Relaxed structures: F-43m ZnTe(110) on F-43m ScNiSb(110)

1 cell of ZnTe(110) on 1 of ScNiSb(110), with [1-10] along [1-10]; the film is strained by −0.3% and −0.3% in the plane and +0.3% along its normal. The learned potential PET-MAD placed the film on the substrate, for up to three pairs of terminations. DFT then relaxed up to 6 Å on each side of the interface, with the rest of the substrate held and the rest of the film rigid, and the same atoms of each slab alone.

The interface (11 Ni, 11 Sb, 11 Sc, 9 Te and 9 Zn atoms), relaxed in r2SCAN+rVV10:
51
Lattice="4.2891 0 0 0 6.0657 0 0 0 56" pbc="T T F"
Sb 0 3.015 7.431
Sc 0.001 6.031 7.634
Ni 2.144 4.454 7.733
Sb 2.144 0.01 9.713
Ni 0 1.508 9.728
Sc 2.147 3.027 9.684
Sc 0.002 0.001 11.848
Sb 4.288 3.034 11.847
Ni 2.144 4.547 11.849
Sb 2.145 0 13.975
Ni 0 1.516 13.975
Sc 2.145 3.033 13.975
Sc 0 0 16.119
Sb 0 3.033 16.119
Ni 2.145 4.549 16.119
Sb 2.145 0 18.264
Ni 0 1.516 18.264
Sc 2.145 3.033 18.264
Sc 0 0 20.408
Sb 0 3.033 20.408
Ni 2.145 4.549 20.408
Sb 2.145 0 22.553
Ni 0 1.516 22.553
Sc 2.145 3.033 22.553
Sb 0 3.033 24.693
Ni 2.144 4.551 24.691
Sc 0 6.064 24.686
Sb 2.144 0.011 26.814
Ni 4.289 1.506 26.834
Sc 2.144 3.039 26.847
Ni 2.144 4.58 28.907
Sc 4.289 6.062 28.929
Sb 4.289 3.07 28.964
Te 2.144 5.974 31.106
Zn 4.288 1.695 31.192
Zn 2.143 4.548 33.313
Te 4.288 3.033 33.385
Zn 4.288 1.495 35.52
Te 2.143 6.051 35.485
Te 4.288 3.026 37.656
Zn 2.144 4.551 37.655
Zn 0 1.518 39.814
Te 2.143 6.059 39.814
Te 4.288 3.026 41.972
Zn 2.144 4.551 41.972
Zn 4.288 1.505 44.1
Te 2.143 6.043 44.145
Te 4.284 3.035 46.249
Zn 2.141 4.568 46.362
Zn 4.279 1.05 47.894
Te 2.136 5.898 48.628

The strained slab of F-43m ZnTe(110) alone (9 Te and 9 Zn atoms), relaxed in r2SCAN+rVV10:
18
Lattice="4.2891 0 0 0 6.0657 0 0 0 30.72" pbc="T T F"
Te 2.142 5.905 6.546
Zn 4.285 1.06 7.279
Zn 2.144 4.577 8.814
Te 4.288 3.043 8.925
Te 2.145 6.054 11.028
Zn 0.002 1.514 11.075
Te 0.001 3.039 13.202
Zn 2.146 4.564 13.202
Te 2.145 0.006 15.36
Zn 0.002 1.531 15.36
Te 0.001 3.039 17.519
Zn 2.146 4.564 17.518
Zn 0.001 1.518 19.646
Te 2.145 6.055 19.691
Te 4.286 3.048 21.795
Zn 2.143 4.581 21.908
Zn 4.281 1.063 23.44
Te 2.138 5.911 24.174
